Relaxed crystal structures

CoFeVO4 (Imma), relaxed in r2SCAN+U:
{"group": "Imma", "cell": {"a": 5.937, "b": 5.956, "c": 8.503}, "sites": [["Co", "4e", 0, 0.25, 0.8767], ["Fe", "4b", 0, 0, 0.5], ["V", "4c", 0.25, 0.25, 0.25], ["O", "8h", 0, 0.4785, 0.2597], ["O", "8i", 0.2692, 0.25, 0.0109]]}

Co2MnFe2TiO8 (C2/m), relaxed in r2SCAN+U:
{"group": "I2/m", "cell": {"a": 6.09, "b": 5.979, "c": 8.475, "beta": 90.24}, "sites": [["Mn", "2a", 0, 0, 0], ["Ti", "2d", 0.5, 0, 0], ["Fe", "4f", 0.25, 0.25, 0.75], ["Co", "4i", 0.7614, 0, 0.627], ["O", "8j", 0.7301, 0.2305, 0.0104], ["O", "4i", 0.0322, 0, 0.7535], ["O", "4i", 0.4878, 0, 0.7628]]}

Co2MnFe2SnO8 (C2/m), relaxed in r2SCAN+U:
{"group": "I2/m", "cell": {"a": 6.165, "b": 6.028, "c": 8.633, "beta": 89.52}, "sites": [["Mn", "2a", 0, 0, 0], ["Sn", "2d", 0.5, 0, 0], ["Fe", "4f", 0.25, 0.25, 0.75], ["Co", "4i", 0.7643, 0, 0.626], ["O", "8j", 0.7387, 0.2374, 0.0138], ["O", "4i", 0.0316, 0, 0.7516], ["O", "4i", 0.4847, 0, 0.7572]]}

Co2MnFe2HfO8 (C2/m), relaxed in r2SCAN+U:
{"group": "I2/m", "cell": {"a": 6.161, "b": 6.052, "c": 8.637, "beta": 89.5}, "sites": [["Mn", "2a", 0, 0, 0], ["Hf", "2d", 0.5, 0, 0], ["Fe", "4f", 0.25, 0.25, 0.75], ["Co", "4i", 0.7623, 0, 0.6244], ["O", "8j", 0.7401, 0.2389, 0.0144], ["O", "4i", 0.0308, 0, 0.7513], ["O", "4i", 0.4851, 0, 0.7572]]}

HfO2 (P21/c), no spin, relaxed in r2SCAN+U:
{"group": "P2_1/c", "cell": {"a": 5.114, "b": 5.182, "c": 5.295, "beta": 99.47}, "sites": [["Hf", "4e", 0.2762, 0.0418, 0.2082], ["O", "4e", 0.07, 0.3338, 0.344], ["O", "4e", 0.448, 0.7577, 0.4785]]}

Co3Fe9O16 (P-4m2), relaxed in r2SCAN+U:
{"group": "P-4m2", "cell": {"a": 5.969, "c": 8.506}, "sites": [["Fe", "1a", 0, 0, 0], ["Co", "1c", 0.5, 0.5, 0.5], ["Co", "2g", 0, 0.5, 0.25], ["Fe", "4j", 0.2507, 0, 0.3761], ["Fe", "4k", 0.7497, 0.5, 0.8741], ["O", "4j", 0.2698, 0, 0.1381], ["O", "4k", 0.7685, 0.5, 0.6347], ["O", "4j", 0.2311, 0, 0.6147], ["O", "4k", 0.7315, 0.5, 0.1141]]}

Co3Fe9O16 (P2/m), relaxed in r2SCAN+U:
{"group": "P2/m", "cell": {"a": 5.948, "b": 5.92, "c": 8.424, "beta": 89.99}, "sites": [["Fe", "1a", 0, 0, 0], ["Co", "1d", 0.5, 0, 0], ["Co", "1f", 0, 0.5, 0.5], ["Co", "1h", 0.5, 0.5, 0.5], ["Fe", "4o", 0.2529, 0.2521, 0.7469], ["Fe", "2m", 0.7489, 0, 0.6234], ["Fe", "2n", 0.2464, 0.5, 0.1225], ["O", "4o", 0.7571, 0.2386, 0.0084], ["O", "4o", 0.2497, 0.2556, 0.5098], ["O", "2m", 0.0086, 0, 0.7592], ["O", "2m", 0.4875, 0, 0.7518], ["O", "2n", 0.51, 0.5, 0.2475], ["O", "2n", 0.9863, 0.5, 0.2504]]}

CoFe3Al2O8 (C2221), relaxed in r2SCAN+U:
{"group": "C222_1", "cell": {"a": 8.284, "b": 8.393, "c": 8.227}, "sites": [["Co", "4a", 0.7493, 0, 0], ["Fe", "4b", 0, 0.2502, 0.25], ["Fe", "8c", 0.3712, 0.3708, 0.3754], ["Al", "8c", 0.6213, 0.1209, 0.3751], ["O", "8c", 0.8528, 0.1118, 0.3793], ["O", "8c", 0.6289, 0.8933, 0.3934], ["O", "8c", 0.384, 0.3511, 0.1287], ["O", "8c", 0.6092, 0.1299, 0.1431]]}
